Relaxed structures: Fm-3m NaCl(100) on Pm-3m SrTiO3(100)

5 cells of NaCl(100) on 5 of SrTiO3(100), with [03-1] along [012]; the film is strained by −0.6% and −0.6% in the plane and +0.5% along its normal. The learned potential PET-MAD placed the film on the substrate, for up to three pairs of terminations. DFT then relaxed up to 6 Å on each side of the interface, with the rest of the substrate held and the rest of the film rigid, and the same atoms of each slab alone.

The interface (35 Cl, 35 Na, 75 O, 25 Sr and 25 Ti atoms), relaxed in r2SCAN+rVV10:
195
Lattice="3.902 7.804 0 -7.804 3.902 0 0 0 50.4" pbc="T T F"
O -3.856 1.979 6.571
O 0.046 1.979 6.571
O -5.815 3.936 6.565
O -1.913 3.936 6.565
O -3.856 5.881 6.571
O 0.046 5.881 6.571
O -5.815 7.838 6.565
O -1.913 7.838 6.565
O 1.989 7.838 6.565
O -3.856 9.783 6.571
Ti -2.012 1.905 6.658
Ti -5.914 5.807 6.658
Ti -2.012 5.807 6.658
Ti 1.89 5.807 6.658
Ti -2.012 9.709 6.658
Sr -3.937 3.886 8.399
Sr -0.035 3.886 8.399
Sr -3.937 7.788 8.399
Sr -0.035 7.788 8.399
Sr 3.867 7.788 8.399
O -1.932 1.957 8.499
O -5.834 5.859 8.499
O -1.932 5.859 8.499
O 1.97 5.859 8.499
O -1.932 9.761 8.499
O -3.88 1.952 10.449
O 0.022 1.952 10.449
O -5.825 3.902 10.45
O -1.923 3.902 10.45
O -3.88 5.854 10.449
O 0.022 5.854 10.449
O -5.825 7.804 10.45
O -1.923 7.804 10.45
O 1.979 7.804 10.45
O -3.88 9.755 10.449
Ti -1.994 1.948 10.467
Ti -5.896 5.85 10.467
Ti -1.994 5.85 10.467
Ti 1.908 5.85 10.467
Ti -1.994 9.752 10.467
Sr 0 0 12.389
O -1.951 1.951 12.389
Sr -3.902 3.902 12.389
Sr 0 3.902 12.389
O -5.853 5.853 12.389
O -1.951 5.853 12.389
O 1.951 5.853 12.389
Sr -3.902 7.804 12.389
Sr 0 7.804 12.389
O -1.951 9.755 12.389
O -3.902 1.951 14.34
Ti -1.951 1.951 14.34
O 0 1.951 14.34
O -5.853 3.902 14.34
O -1.951 3.902 14.34
O 1.951 3.902 14.34
Ti -5.853 5.853 14.34
O -3.902 5.853 14.34
Ti -1.951 5.853 14.34
O 0 5.853 14.34
Ti 1.951 5.853 14.34
O -1.951 7.804 14.34
O 1.951 7.804 14.34
O -3.902 9.755 14.34
Ti -1.951 9.755 14.34
Sr 0 0 16.291
O -1.951 1.951 16.291
Sr -3.902 3.902 16.291
Sr 0 3.902 16.291
O -5.853 5.853 16.291
O -1.951 5.853 16.291
O 1.951 5.853 16.291
Sr -3.902 7.804 16.291
Sr 0 7.804 16.291
O -1.951 9.755 16.291
O -3.902 1.951 18.242
Ti -1.951 1.951 18.242
O 0 1.951 18.242
O -5.853 3.902 18.242
O -1.951 3.902 18.242
O 1.951 3.902 18.242
Ti -5.853 5.853 18.242
O -3.902 5.853 18.242
Ti -1.951 5.853 18.242
O 0 5.853 18.242
Ti 1.951 5.853 18.242
O -1.951 7.804 18.242
O 1.951 7.804 18.242
O -3.902 9.755 18.242
Ti -1.951 9.755 18.242
Sr -3.892 3.894 20.141
Sr -0.011 3.91 20.141
Sr -3.894 7.815 20.141
Sr 0 7.804 20.136
Sr 3.894 7.794 20.141
O -1.935 1.964 20.177
O -1.966 5.838 20.176
O 1.965 5.838 20.177
O -5.854 5.852 20.221
O -1.965 9.771 20.176
O -3.914 1.958 22.095
O -1.95 3.902 22.137
O 0.013 5.846 22.096
O -1.958 7.792 22.093
O 1.958 7.816 22.098
O -3.902 9.755 22.137
Ti -1.971 1.948 22.187
O 0.002 1.953 22.196
O -5.855 3.903 22.194
Ti -5.853 5.854 22.181
O -3.904 5.851 22.191
Ti -1.932 5.859 22.185
Ti 1.946 5.873 22.186
O -5.851 7.801 22.194
Ti -1.947 9.736 22.186
Sr -7.773 3.89 23.881
Sr -3.888 3.935 23.882
Sr -0.014 3.871 23.881
Sr -3.935 7.82 23.882
Sr 0 7.804 23.907
O -2.058 1.956 24.078
O -1.848 5.852 24.074
O 1.954 5.955 24.077
O -1.954 9.647 24.075
O -5.848 5.851 24.181
Na -5.835 5.841 26.526
Cl -0.689 2.381 27.03
Cl -6.276 3.178 27.033
Cl -3.169 5.39 27.032
Cl 0.021 7.788 27.033
Cl -5.383 8.501 27.029
Na -3.411 2.66 27.161
Na -0.443 5.112 27.175
Na 2.698 7.321 27.171
Na -2.654 8.255 27.166
Na -0.709 2.323 29.837
Na -6.217 3.156 29.835
Na -3.149 5.449 29.836
Na -5.441 8.519 29.837
Cl -3.471 2.695 29.874
Cl -0.385 5.077 29.878
Cl -5.831 5.838 29.888
Cl 2.733 7.38 29.877
Na 0.022 7.79 29.911
Cl -2.688 8.196 29.875
Cl -0.758 2.326 32.659
Na -3.489 2.716 32.659
Na -0.368 5.057 32.659
Cl -3.099 5.447 32.659
Na -5.83 5.837 32.659
Na 2.754 7.398 32.659
Cl 0.023 7.788 32.659
Na -2.709 8.179 32.659
Cl -5.44 8.569 32.659
Cl -2.318 10.91 32.659
Na -0.758 2.326 35.448
Cl -3.489 2.716 35.448
Cl -0.368 5.057 35.448
Na -3.099 5.447 35.448
Cl -5.83 5.837 35.448
Cl 2.754 7.398 35.448
Na 0.023 7.788 35.448
Cl -2.709 8.179 35.448
Na -5.44 8.569 35.448
Na -2.318 10.91 35.448
Cl -0.758 2.326 38.237
Na -3.489 2.716 38.237
Na -0.368 5.057 38.237
Cl -3.099 5.447 38.237
Na -5.83 5.837 38.237
Na 2.754 7.398 38.237
Cl 0.023 7.788 38.237
Na -2.709 8.179 38.237
Cl -5.44 8.569 38.237
Cl -2.318 10.91 38.237
Na -0.745 2.332 41.043
Cl -3.485 2.716 41.013
Na -6.208 3.112 41.043
Cl -0.363 5.058 41.013
Na -3.087 5.453 41.043
Cl -5.826 5.838 41.013
Cl 2.758 7.399 41.013
Na 0.035 7.795 41.043
Cl -2.705 8.179 41.013
Na -5.428 8.575 41.043
Na -3.483 2.717 43.758
Na -0.362 5.058 43.758
Na -5.825 5.839 43.758
Na 2.76 7.4 43.758
Na -2.703 8.18 43.758
Cl -0.753 2.325 43.866
Cl -3.094 5.447 43.866
Cl 0.028 7.788 43.866
Cl -5.435 8.568 43.866
Cl -2.314 10.91 43.866

The strained slab of Fm-3m NaCl(100) alone (35 Cl and 35 Na atoms), relaxed in r2SCAN+rVV10:
70
Lattice="3.902 7.804 0 -7.804 3.902 0 0 0 30.24" pbc="T T F"
Cl -0.758 2.316 6.71
Cl -3.1 5.439 6.707
Cl 0.019 7.777 6.707
Cl -5.443 8.562 6.708
Cl -2.317 10.903 6.707
Na -3.492 2.711 6.811
Na -0.37 5.047 6.816
Na -5.832 5.826 6.817
Na 2.754 7.394 6.817
Na -2.707 8.171 6.815
Na -0.766 2.316 9.521
Na -3.103 5.441 9.516
Na 0.024 7.778 9.512
Na -5.44 8.556 9.513
Na -2.316 10.898 9.52
Cl -3.488 2.705 9.554
Cl -0.37 5.049 9.551
Cl -5.835 5.827 9.554
Cl 2.754 7.384 9.553
Cl -2.711 8.165 9.556
Cl -0.759 2.317 12.326
Na -3.491 2.707 12.326
Na -0.369 5.048 12.326
Cl -3.1 5.438 12.326
Na -5.832 5.829 12.326
Na 2.753 7.389 12.326
Cl 0.021 7.78 12.326
Na -2.71 8.17 12.326
Cl -5.442 8.56 12.326
Cl -2.32 10.901 12.326
Na -0.759 2.317 15.115
Cl -3.491 2.707 15.115
Cl -0.369 5.048 15.115
Na -3.1 5.438 15.115
Cl -5.832 5.829 15.115
Cl 2.753 7.389 15.115
Na 0.021 7.78 15.115
Cl -2.71 8.17 15.115
Na -5.442 8.56 15.115
Na -2.32 10.901 15.115
Cl -0.759 2.317 17.904
Na -3.491 2.707 17.904
Na -0.369 5.048 17.904
Cl -3.1 5.438 17.904
Na -5.832 5.829 17.904
Na 2.753 7.389 17.904
Cl 0.021 7.78 17.904
Na -2.71 8.17 17.904
Cl -5.442 8.56 17.904
Cl -2.32 10.901 17.904
Na -0.747 2.323 20.71
Cl -3.487 2.708 20.68
Cl -0.365 5.049 20.68
Na -3.088 5.445 20.71
Cl -5.828 5.829 20.68
Cl 2.757 7.39 20.68
Na 0.034 7.786 20.71
Cl -2.706 8.17 20.68
Na -5.429 8.566 20.71
Na -2.308 10.907 20.71
Na -3.485 2.708 23.425
Na -0.363 5.05 23.425
Na -5.826 5.83 23.425
Na 2.758 7.391 23.425
Na -2.705 8.171 23.425
Cl -0.754 2.316 23.533
Cl -3.095 5.438 23.533
Cl 0.026 7.779 23.533
Cl -5.437 8.56 23.533
Cl -2.315 10.901 23.533

The interface (35 Cl, 35 Na, 75 O, 25 Sr and 25 Ti atoms), relaxed in r2SCAN+rVV10:
195
Lattice="3.902 7.804 0 -7.804 3.902 0 0 0 50.4" pbc="T T F"
O -1.954 1.948 6.682
O -5.856 5.85 6.682
O -1.954 5.85 6.682
O 1.948 5.85 6.682
O -1.954 9.752 6.682
Sr -7.8 3.904 6.891
Sr -3.898 3.904 6.891
Sr 0.004 3.904 6.891
Sr -3.898 7.806 6.891
Sr 0.004 7.806 6.891
O -0.001 1.949 8.628
Ti -1.95 1.952 8.582
O -5.854 3.9 8.627
O -1.952 3.9 8.627
O 1.95 3.9 8.627
Ti -5.852 5.854 8.582
O -3.903 5.851 8.628
Ti -1.95 5.854 8.582
O -0.001 5.851 8.628
Ti 1.952 5.854 8.582
O -1.952 7.802 8.627
O 1.95 7.802 8.627
O -3.903 9.753 8.628
Ti -1.95 9.756 8.582
O -0.001 9.753 8.628
O -1.952 1.949 10.594
Sr -7.802 3.903 10.636
Sr -3.9 3.903 10.636
Sr 0.002 3.903 10.636
O -5.854 5.851 10.594
O -1.952 5.851 10.594
O 1.95 5.851 10.594
Sr -3.9 7.805 10.636
Sr 0.002 7.805 10.636
O -1.952 9.753 10.594
O -3.902 1.951 12.529
Ti -1.951 1.951 12.529
O 0 1.951 12.529
O -5.853 3.902 12.529
O -1.951 3.902 12.529
O 1.951 3.902 12.529
Ti -5.853 5.853 12.529
O -3.902 5.853 12.529
Ti -1.951 5.853 12.529
O 0 5.853 12.529
Ti 1.951 5.853 12.529
O -1.951 7.804 12.529
O 1.951 7.804 12.529
O -3.902 9.755 12.529
Ti -1.951 9.755 12.529
Sr 0 0 14.48
O -1.951 1.951 14.48
Sr -3.902 3.902 14.48
Sr 0 3.902 14.48
O -5.853 5.853 14.48
O -1.951 5.853 14.48
O 1.951 5.853 14.48
Sr -3.902 7.804 14.48
Sr 0 7.804 14.48
O -1.951 9.755 14.48
O -3.902 1.951 16.431
Ti -1.951 1.951 16.431
O 0 1.951 16.431
O -5.853 3.902 16.431
O -1.951 3.902 16.431
O 1.951 3.902 16.431
Ti -5.853 5.853 16.431
O -3.902 5.853 16.431
Ti -1.951 5.853 16.431
O 0 5.853 16.431
Ti 1.951 5.853 16.431
O -1.951 7.804 16.431
O 1.951 7.804 16.431
O -3.902 9.755 16.431
Ti -1.951 9.755 16.431
Sr 0 0 18.382
O -1.951 1.951 18.382
Sr -3.902 3.902 18.382
Sr 0 3.902 18.382
O -5.853 5.853 18.382
O -1.951 5.853 18.382
O 1.951 5.853 18.382
Sr -3.902 7.804 18.382
Sr 0 7.804 18.382
O -1.951 9.755 18.382
Ti -1.98 1.94 20.318
O -3.873 1.963 20.304
O 0.012 1.96 20.293
O -5.834 3.928 20.323
O -1.938 3.914 20.292
Ti -5.899 5.832 20.318
Ti -1.966 5.823 20.321
Ti 1.914 5.812 20.326
O 0.012 5.874 20.291
O -5.827 7.816 20.287
O -1.943 7.803 20.313
Ti -1.985 9.722 20.279
O -3.898 9.775 20.329
O -3.884 5.862 20.387
O 1.966 7.818 20.387
O -1.891 9.761 22.164
O -1.868 2.068 22.312
Sr -3.89 3.906 22.324
O -1.842 5.787 22.318
O 1.878 5.774 22.311
O -5.931 5.956 22.307
Sr 3.842 7.811 22.332
Sr 0.004 7.731 22.365
Sr -3.961 7.758 22.355
Sr -0.027 3.885 22.489
O -5.829 3.902 24.014
Ti -1.999 9.707 23.95
O -3.841 9.791 24.002
O -3.898 1.996 24.066
O -3.869 5.877 24.133
O -1.919 7.859 24.051
O 1.987 7.872 24.134
Ti -2.064 1.894 24.167
Ti -5.922 5.736 24.162
Ti -2.025 5.839 24.187
Ti 1.944 5.772 24.194
O 0.05 1.942 24.374
O -1.946 3.977 24.394
O 0.095 5.931 24.385
O -5.763 7.834 24.368
Na -0.264 1.172 26.849
Na -5.064 7.468 26.838
Cl -2.979 1.508 26.93
Na -2.642 4.153 26.888
Cl -5.41 4.742 26.906
Cl 3.037 6.225 26.866
Na 0.317 6.561 26.864
Cl -2.328 6.864 26.893
Cl 0.051 3.861 27.18
Na -1.889 9.706 27.185
Cl -0.326 1.092 29.746
Na 3.105 6.208 29.747
Cl 0.4 6.629 29.747
Cl -4.994 7.401 29.742
Na -3.031 1.515 29.769
Na 0.043 3.859 29.805
Cl -2.727 4.226 29.754
Na -5.42 4.695 29.754
Na -2.31 6.93 29.762
Cl -1.917 9.713 29.78
Na -0.352 1.13 32.553
Cl 0.038 3.861 32.553
Na -2.693 4.251 32.553
Cl -5.424 4.641 32.553
Na 0.429 6.592 32.553
Cl -2.303 6.983 32.553
Na -5.034 7.373 32.553
Cl 0.819 9.324 32.553
Na -1.913 9.714 32.553
Cl -4.644 10.104 32.553
Cl -0.352 1.13 35.342
Na 0.038 3.861 35.342
Cl -2.693 4.251 35.342
Na -5.424 4.641 35.342
Cl 0.429 6.592 35.342
Na -2.303 6.983 35.342
Cl -5.034 7.373 35.342
Na 0.819 9.324 35.342
Cl -1.913 9.714 35.342
Na -4.644 10.104 35.342
Na -0.352 1.13 38.131
Cl 0.038 3.861 38.131
Na -2.693 4.251 38.131
Cl -5.424 4.641 38.131
Na 0.429 6.592 38.131
Cl -2.303 6.983 38.131
Na -5.034 7.373 38.131
Cl 0.819 9.324 38.131
Na -1.913 9.714 38.131
Cl -4.644 10.104 38.131
Cl -0.348 1.13 40.906
Na 0.051 3.867 40.936
Cl -2.689 4.252 40.906
Na -5.412 4.648 40.936
Cl 0.433 6.593 40.906
Na -2.29 6.989 40.936
Cl -5.03 7.373 40.906
Na 0.831 9.33 40.936
Cl -1.908 9.715 40.906
Na -4.631 10.11 40.936
Na -0.346 1.131 43.651
Na -2.687 4.253 43.651
Na 0.434 6.594 43.651
Na -5.029 7.374 43.651
Na -1.907 9.716 43.651
Cl 0.044 3.861 43.76
Cl -5.419 4.641 43.76
Cl -2.298 6.982 43.76
Cl 0.824 9.323 43.76
Cl -4.639 10.104 43.76
